Relaxed structures from a DFT study of N on Si's site at the 30° Shockley partial in Si (Fd-3m)

They can include metastable forms and reference structures, such as a clean host or a free molecule. Learned potentials proposed many of the starting structures, and made any amorphous part.

The defect in the perfect supercell (NSi575, net moment 1 μB), relaxed in r2SCAN:
576
Lattice="20.0042 -18.8602 0 20.0042 18.8602 0 0 0 15.3993" pbc="T T T"
Si 20.002 -16.505 0.001
Si 22.226 -15.714 0
Si 15.559 -13.368 0.001
Si 22.232 -13.356 0.001
Si 17.781 -12.578 0.002
Si 24.457 -12.565 0.001
Si 11.114 -10.22 0.001
Si 17.784 -10.219 0.002
Si 24.464 -10.208 0.001
Si 13.337 -9.432 0.002
Si 20.007 -9.431 0.003
Si 26.69 -9.415 0.002
Si 13.338 -7.074 0.002
Si 20.011 -7.072 0.003
Si 26.694 -7.063 0.007
Si 8.89 -6.287 0.001
Si 15.561 -6.287 0.003
Si 22.237 -6.285 0.006
Si 28.919 -6.264 0.026
Si 8.889 -3.928 0.001
Si 15.558 -3.928 0.002
Si 22.227 -3.928 0.006
Si 28.875 -3.915 0.043
Si 35.555 -3.93 0
Si 31.105 -3.172 0.026
Si 4.442 -3.142 -0.001
Si 11.112 -3.141 0.001
Si 17.78 -3.141 0.003
Si 24.448 -3.142 0.011
Si 4.444 -0.783 0
Si 11.112 -0.783 0.001
Si 17.779 -0.782 0
Si 24.448 -0.785 0.007
Si 31.116 -0.81 0.007
Si 37.777 -0.792 0
Si 6.666 0.006 0
Si 13.334 0.005 0
Si 20.002 0.003 0.003
Si 26.67 0 0.011
Si 33.333 -0.022 0.002
Si 40.001 -0.001 -0.002
Si 33.339 2.34 0.001
Si 6.669 2.365 0.001
Si 13.334 2.363 -0.002
Si 26.671 2.357 0.005
Si 22.225 3.145 0.001
Si 28.897 3.132 0.004
Si 35.559 3.132 0.001
Si 8.89 3.155 -0.001
Si 8.894 5.515 0.001
Si 28.897 5.492 0.002
Si 24.448 6.287 0
Si 31.118 6.281 0.003
Si 11.112 8.653 0.001
Si 26.672 9.428 0
Si 14.406 8.733 1.849
Si 16.574 11.799 1.849
Si 18.892 -15.718 1.926
Si 18.895 -13.36 1.927
Si 25.562 -13.354 1.927
Si 14.448 -12.579 1.927
Si 21.119 -12.571 1.926
Si 14.45 -10.22 1.927
Si 21.123 -10.213 1.927
Si 27.786 -10.207 1.931
Si 10.003 -9.433 1.926
Si 16.673 -9.432 1.928
Si 23.348 -9.425 1.927
Si 30.004 -9.414 1.928
Si 10.003 -7.074 1.925
Si 16.674 -7.073 1.928
Si 23.35 -7.068 1.931
Si 12.227 -6.287 1.927
Si 18.898 -6.286 1.929
Si 25.574 -6.28 1.936
Si 32.199 -6.265 1.905
Si 5.554 -3.929 1.924
Si 12.224 -3.928 1.926
Si 18.892 -3.928 1.928
Si 25.552 -3.924 1.942
Si 7.777 -3.141 1.925
Si 14.447 -3.142 1.927
Si 21.115 -3.142 1.931
Si 34.437 -3.146 1.927
Si 1.104 -0.788 1.923
Si 7.778 -0.782 1.925
Si 14.446 -0.783 1.925
Si 21.114 -0.784 1.928
Si 27.776 -0.779 1.942
Si 34.446 -0.791 1.931
Si 3.328 0 1.924
Si 10 0.007 1.925
Si 16.668 0.005 1.925
Si 23.337 0.001 1.932
Si 30.005 -0.015 1.935
Si 36.669 -0.004 1.927
Si 30.007 2.345 1.93
Si 3.332 2.359 1.926
Si 10.001 2.367 1.924
Si 16.666 2.365 1.918
Si 23.337 2.359 1.927
Si 36.673 2.354 1.927
Si 5.555 3.147 1.926
Si 18.89 3.148 1.922
Si 25.56 3.144 1.93
Si 32.229 3.132 1.927
Si 12.224 3.155 1.922
Si 12.222 5.515 1.919
Si 18.889 5.507 1.915
Si 25.561 5.501 1.925
Si 32.23 5.492 1.926
Si 7.78 6.295 1.927
Si 14.425 6.349 1.883
Si 21.113 6.29 1.92
Si 27.786 6.281 1.927
Si 21.11 8.647 1.914
Si 27.785 8.64 1.924
Si 16.646 9.448 1.896
Si 23.334 9.431 1.92
Si 23.332 11.789 1.917
Si 18.828 12.575 1.882
Si 25.557 12.573 1.923
Si 18.88 14.93 1.918
Si 21.106 15.714 1.921
Si 29.987 -7.055 1.964
Si 32.207 -3.916 1.963
Si 27.766 -3.13 1.957
Si 8.89 -6.287 3.849
Si 8.889 -3.928 3.85
Si 35.554 -3.928 3.848
Si 4.44 -3.144 3.847
Si 4.441 -0.786 3.849
Si 11.111 -0.781 3.85
Si 17.78 -0.784 3.849
Si 6.664 0.002 3.85
Si 13.334 0.006 3.849
Si 13.333 2.365 3.846
Si 20.003 2.36 3.847
Si 15.549 3.169 3.832
Si 15.542 5.536 3.813
Si 22.226 5.502 3.845
Si 11.111 6.295 3.847
Si 17.772 6.299 3.833
Si 24.449 6.287 3.849
Si 24.448 8.644 3.845
Si 11.109 8.653 3.848
Si 17.765 8.656 3.824
Si 13.329 9.443 3.822
Si 19.991 9.435 3.833
Si 26.673 9.425 3.85
Si 13.327 11.795 3.813
Si 19.966 11.792 3.813
Si 26.672 11.785 3.847
Si 15.545 12.577 3.822
Si 22.201 12.574 3.83
Si 22.219 14.931 3.845
Si 17.774 15.716 3.846
Si 20.003 -16.503 3.852
Si 22.226 -15.716 3.852
Si 15.561 -13.361 3.853
Si 22.228 -13.358 3.853
Si 17.784 -12.574 3.852
Si 24.45 -12.57 3.853
Si 11.116 -10.22 3.851
Si 17.786 -10.216 3.853
Si 24.451 -10.213 3.856
Si 13.339 -9.433 3.852
Si 20.01 -9.429 3.853
Si 26.673 -9.425 3.857
Si 13.34 -7.074 3.853
Si 20.011 -7.071 3.855
Si 26.666 -7.068 3.871
Si 15.564 -6.287 3.854
Si 22.234 -6.284 3.858
Si 28.881 -6.279 3.886
Si 15.559 -3.928 3.852
Si 22.223 -3.927 3.859
Si 28.886 -3.922 3.874
Si 11.112 -3.141 3.85
Si 17.781 -3.142 3.853
Si 24.443 -3.14 3.866
Si 31.106 -3.132 3.886
Si 24.447 -0.783 3.859
Si 31.113 -0.781 3.87
Si 37.782 -0.787 3.851
Si 20.003 0.002 3.853
Si 26.668 0.006 3.865
Si 33.337 -0.002 3.857
Si 6.666 2.36 3.851
Si 26.67 2.361 3.858
Si 33.34 2.355 3.855
Si 8.888 3.148 3.85
Si 22.226 3.144 3.851
Si 28.897 3.136 3.857
Si 35.563 3.142 3.853
Si 8.89 5.506 3.851
Si 28.897 5.494 3.853
Si 31.12 6.281 3.853
Si 20 18.86 3.85
Si 32.225 -6.283 5.744
Si 14.446 8.647 5.743
Si 16.667 11.789 5.743
Si 18.892 -15.717 5.777
Si 18.895 -13.359 5.778
Si 25.561 -13.356 5.778
Si 14.45 -12.576 5.779
Si 21.117 -12.572 5.779
Si 14.451 -10.217 5.778
Si 21.119 -10.214 5.78
Si 27.785 -10.212 5.781
Si 10.003 -9.434 5.777
Si 16.675 -9.43 5.779
Si 23.342 -9.427 5.783
Si 30.006 -9.425 5.778
Si 10.001 -7.075 5.775
Si 16.679 -7.072 5.781
Si 23.34 -7.07 5.789
Si 30.006 -7.069 5.796
Si 12.225 -6.287 5.777
Si 18.905 -6.285 5.785
Si 25.56 -6.283 5.797
Si 5.552 -3.929 5.773
Si 12.223 -3.928 5.776
Si 18.892 -3.927 5.78
Si 25.557 -3.926 5.79
Si 32.226 -3.929 5.796
Si 7.775 -3.143 5.774
Si 14.446 -3.141 5.776
Si 21.114 -3.142 5.785
Si 27.778 -3.139 5.796
Si 34.448 -3.144 5.778
Si 1.108 -0.786 5.775
Si 7.776 -0.784 5.775
Si 14.445 -0.781 5.774
Si 21.115 -0.784 5.78
Si 27.78 -0.783 5.79
Si 34.45 -0.788 5.78
Si 3.331 0.001 5.775
Si 9.999 0.003 5.775
Si 16.666 0.009 5.768
Si 23.338 0.001 5.785
Si 30.003 0 5.796
Si 36.672 -0.001 5.777
Si 3.333 2.359 5.777
Si 10 2.361 5.775
Si 16.664 2.37 5.758
Si 23.337 2.359 5.779
Si 30.006 2.355 5.787
Si 36.674 2.356 5.778
Si 5.555 3.146 5.777
Si 12.222 3.149 5.772
Si 18.889 3.149 5.768
Si 25.561 3.145 5.783
Si 32.23 3.139 5.782
Si 12.223 5.507 5.77
Si 18.887 5.506 5.759
Si 25.56 5.501 5.777
Si 32.231 5.497 5.78
Si 7.779 6.291 5.777
Si 14.445 6.292 5.756
Si 21.111 6.29 5.765
Si 27.788 6.275 5.782
Si 21.109 8.648 5.758
Si 27.785 8.636 5.777
Si 16.667 9.433 5.757
Si 23.333 9.431 5.766
Si 23.326 11.789 5.757
Si 18.888 12.574 5.756
Si 25.553 12.572 5.766
Si 18.888 14.931 5.77
Si 21.11 15.717 5.771
Si 20.004 -16.503 7.702
Si 22.227 -15.715 7.702
Si 15.561 -13.362 7.704
Si 22.229 -13.357 7.704
Si 17.785 -12.574 7.704
Si 24.452 -12.57 7.704
Si 11.114 -10.221 7.703
Si 17.787 -10.216 7.705
Si 24.456 -10.212 7.707
Si 13.338 -9.433 7.703
Si 20.011 -9.428 7.708
Si 26.678 -9.426 7.709
Si 13.337 -7.074 7.702
Si 20.02 -7.07 7.714
Si 26.682 -7.068 7.719
Si 8.886 -6.287 7.698
Si 15.561 -6.287 7.703
Si 22.249 -6.285 7.724
Si 28.902 -6.283 7.727
Si 8.888 -3.929 7.7
Si 15.557 -3.928 7.702
Si 22.229 -3.928 7.71
Si 28.894 -3.928 7.717
Si 35.561 -3.931 7.699
Si 31.118 -3.15 7.727
Si 4.441 -3.143 7.699
Si 11.111 -3.142 7.701
Si 17.779 -3.138 7.702
Si 24.45 -3.144 7.717
Si 4.442 -0.785 7.701
Si 11.11 -0.783 7.7
Si 17.777 -0.778 7.697
Si 24.451 -0.786 7.712
Si 31.118 -0.796 7.718
Si 37.783 -0.788 7.702
Si -0.003 0 7.701
Si 6.665 0.002 7.701
Si 13.333 0.005 7.7
Si 20.001 0.004 7.702
Si 26.674 0 7.716
Si 33.34 -0.007 7.709
Si 6.667 2.361 7.702
Si 13.333 2.363 7.698
Si 20 2.363 7.696
Si 26.672 2.356 7.709
Si 33.341 2.351 7.707
Si 8.889 3.148 7.701
Si 15.558 3.143 7.689
Si 22.223 3.147 7.7
Si 28.902 3.122 7.723
Si 35.563 3.14 7.704
Si 8.891 5.506 7.702
Si 15.561 5.497 7.677
Si 22.222 5.505 7.694
Si 28.899 5.485 7.712
Si 11.114 6.292 7.698
Si 17.782 6.287 7.687
Si 24.446 6.289 7.699
Si 31.119 6.279 7.706
Si 11.115 8.649 7.699
Si 17.785 8.643 7.679
Si 24.445 8.646 7.695
Si 13.338 9.428 7.671
Si 20.006 9.431 7.686
Si 26.67 9.428 7.698
Si 13.346 11.781 7.653
Si 20.01 11.787 7.677
Si 26.665 11.787 7.695
Si 15.563 12.573 7.671
Si 22.229 12.574 7.688
Si 22.221 14.932 7.697
Si 17.778 15.715 7.697
Si 18.892 -15.718 9.628
Si 18.897 -13.36 9.629
Si 25.566 -13.353 9.629
Si 14.447 -12.582 9.63
Si 21.121 -12.57 9.63
Si 14.448 -10.222 9.628
Si 21.126 -10.212 9.633
Si 27.795 -10.207 9.632
Si 10.001 -9.432 9.626
Si 16.671 -9.432 9.629
Si 23.353 -9.424 9.636
Si 9.999 -7.074 9.624
Si 16.672 -7.074 9.629
Si 30.027 -7.065 9.648
Si 12.223 -6.287 9.626
Si 18.896 -6.285 9.631
Si 32.244 -6.297 9.576
Si 5.554 -3.928 9.624
Si 12.223 -3.928 9.626
Si 18.891 -3.926 9.628
Si 25.567 -3.93 9.641
Si 32.23 -3.95 9.648
Si 34.448 -3.156 9.63
Si 7.777 -3.141 9.625
Si 14.445 -3.141 9.626
Si 21.115 -3.141 9.633
Si 27.785 -3.144 9.64
Si 1.107 -0.786 9.627
Si 7.777 -0.782 9.626
Si 14.445 -0.783 9.625
Si 21.113 -0.783 9.628
Si 27.787 -0.791 9.641
Si 34.449 -0.799 9.632
Si 3.331 0.002 9.627
Si 10 0.005 9.626
Si 16.667 0.006 9.625
Si 23.336 0.002 9.632
Si 36.67 -0.007 9.628
Si 3.334 2.36 9.628
Si 10.001 2.365 9.627
Si 16.666 2.364 9.62
Si 23.335 2.36 9.627
Si 36.674 2.352 9.629
Si 5.557 3.149 9.628
Si 18.89 3.147 9.622
Si 25.559 3.144 9.631
Si 32.229 3.127 9.636
Si 12.223 3.152 9.625
Si 12.225 5.511 9.623
Si 18.89 5.505 9.617
Si 25.559 5.501 9.625
Si 32.229 5.488 9.631
Si 7.784 6.295 9.628
Si 14.453 6.278 9.602
Si 21.113 6.29 9.62
Si 27.783 6.283 9.629
Si 14.463 8.631 9.582
Si 21.112 8.647 9.616
Si 27.782 8.642 9.624
Si 10.013 9.439 9.63
Si 16.678 9.426 9.603
Si 23.335 9.432 9.621
Si 16.689 11.779 9.582
Si 23.332 11.789 9.619
Si 18.905 12.572 9.601
Si 25.557 12.573 9.623
Si 18.885 14.928 9.623
Si 21.108 15.717 9.624
Si 23.381 -7.068 9.652
Si 25.621 -6.285 9.672
Si 30.025 -0.058 9.672
Si 30.017 2.316 9.651
Si 13.424 11.727 11.39
Si 8.889 -6.287 11.55
Si 8.889 -3.928 11.55
Si 4.443 -3.141 11.549
Si 13.334 0.004 11.55
Si 13.334 2.363 11.548
Si 20.001 2.361 11.548
Si 15.555 3.153 11.546
Si 15.554 5.512 11.541
Si 22.224 5.503 11.546
Si 17.778 6.292 11.542
Si 24.448 6.288 11.55
Si 17.778 8.649 11.538
Si 24.447 8.645 11.547
Si 13.356 9.408 11.505
Si 20 9.433 11.541
Si 26.671 9.429 11.549
Si 19.994 11.79 11.54
Si 26.669 11.787 11.548
Si 15.588 12.564 11.505
Si 22.219 12.575 11.546
Si 22.223 14.933 11.547
Si 20.003 -16.505 11.553
Si 22.228 -15.713 11.553
Si 15.557 -13.372 11.554
Si 22.235 -13.354 11.555
Si 17.78 -12.58 11.553
Si 24.461 -12.562 11.556
Si 11.113 -10.22 11.551
Si 17.784 -10.22 11.553
Si 24.471 -10.204 11.56
Si 13.336 -9.432 11.552
Si 20.007 -9.43 11.554
Si 26.7 -9.412 11.564
Si 13.336 -7.074 11.551
Si 20.011 -7.072 11.555
Si 26.776 -7.061 11.608
Si 15.559 -6.286 11.552
Si 22.237 -6.285 11.559
Si 29.045 -6.268 11.645
Si 15.557 -3.928 11.552
Si 22.228 -3.928 11.557
Si 28.895 -3.929 11.564
Si 35.548 -3.95 11.556
Si 31.15 -3.291 11.644
Si 11.111 -3.141 11.551
Si 17.779 -3.14 11.553
Si 24.451 -3.142 11.562
Si 31.142 -0.888 11.608
Si 4.445 -0.782 11.551
Si 11.111 -0.783 11.55
Si 17.778 -0.782 11.55
Si 24.448 -0.785 11.557
Si 37.777 -0.796 11.553
Si 6.667 0.006 11.552
Si 20.001 0.003 11.552
Si 26.672 -0.002 11.562
Si 33.334 -0.033 11.564
Si 40.001 -0.002 11.553
Si 33.336 2.332 11.56
Si 6.671 2.366 11.552
Si 26.671 2.355 11.556
Si 22.224 3.146 11.551
Si 28.897 3.133 11.558
Si 35.557 3.127 11.555
Si 8.892 3.156 11.553
Si 8.898 5.516 11.553
Si 28.896 5.493 11.552
Si 11.117 6.306 11.552
Si 31.118 6.281 11.553
Si 11.129 8.668 11.555
Si 17.767 15.709 11.552
Si 18.875 -15.739 13.477
Si 18.886 -13.375 13.477
Si 25.593 -13.321 13.477
Si 14.447 -12.579 13.477
Si 21.112 -12.58 13.477
Si 14.449 -10.22 13.476
Si 21.118 -10.219 13.478
Si 27.861 -10.126 13.481
Si 10.002 -9.432 13.476
Si 16.672 -9.432 13.477
Si 23.343 -9.429 13.479
Si 30.114 -9.29 13.489
Si 10.001 -7.074 13.475
Si 16.673 -7.073 13.477
Si 23.353 -7.072 13.48
Si 12.224 -6.287 13.476
Si 18.897 -6.286 13.479
Si 25.581 -6.284 13.487
Si 5.554 -3.928 13.474
Si 12.223 -3.928 13.476
Si 18.892 -3.927 13.478
Si 25.564 -3.927 13.488
Si 34.356 -3.291 13.488
Si 7.777 -3.142 13.475
Si 14.446 -3.141 13.476
Si 21.115 -3.142 13.48
Si 27.786 -3.146 13.495
Si 34.394 -0.889 13.481
Si 1.112 -0.78 13.475
Si 7.778 -0.783 13.475
Si 14.445 -0.783 13.475
Si 21.113 -0.784 13.478
Si 27.782 -0.791 13.487
Si 36.63 -0.059 13.477
Si 3.337 0.011 13.475
Si 10.001 0.005 13.475
Si 16.667 0.006 13.475
Si 23.336 0.002 13.481
Si 30.01 -0.022 13.486
Si 30.009 2.34 13.479
Si 36.651 2.315 13.477
Si 3.345 2.373 13.476
Si 10.002 2.363 13.475
Si 16.666 2.365 13.471
Si 23.336 2.359 13.476
Si 18.89 3.148 13.472
Si 25.56 3.143 13.479
Si 32.228 3.133 13.479
Si 5.571 3.171 13.476
Si 12.223 3.15 13.473
Si 12.224 5.509 13.472
Si 18.889 5.505 13.468
Si 25.56 5.501 13.475
Si 32.229 5.493 13.477
Si 14.441 6.306 13.466
Si 21.113 6.29 13.47
Si 27.785 6.282 13.477
Si 7.82 6.351 13.477
Si 21.112 8.647 13.467
Si 27.784 8.641 13.474
Si 14.434 8.668 13.455
Si 16.66 9.439 13.459
Si 23.335 9.432 13.471
Si 16.646 11.796 13.455
Si 23.332 11.789 13.47
Si 18.875 12.576 13.466
Si 25.557 12.574 13.473
Si 18.889 14.933 13.472
Si 21.113 15.721 13.472
Si 30.318 -6.874 13.617
Si 32.146 -4.289 13.617
N 31.954 -6.092 13.944
Si 13.058 11.985 15.19
Si 13.269 9.57 15.304
Si 15.406 12.592 15.304
Si 20.002 2.361 15.398
Si 15.554 3.155 15.395
Si 15.552 5.516 15.387
Si 22.225 5.503 15.396
Si 11.113 6.297 15.396
Si 17.776 6.295 15.39
Si 24.448 8.645 15.396
Si 17.772 8.653 15.383
Si 19.996 9.434 15.389
Si 19.99 11.791 15.386
Si 26.67 11.787 15.398
Si 22.216 12.575 15.394
Si 22.223 14.933 15.397
Si 17.774 15.715 15.395
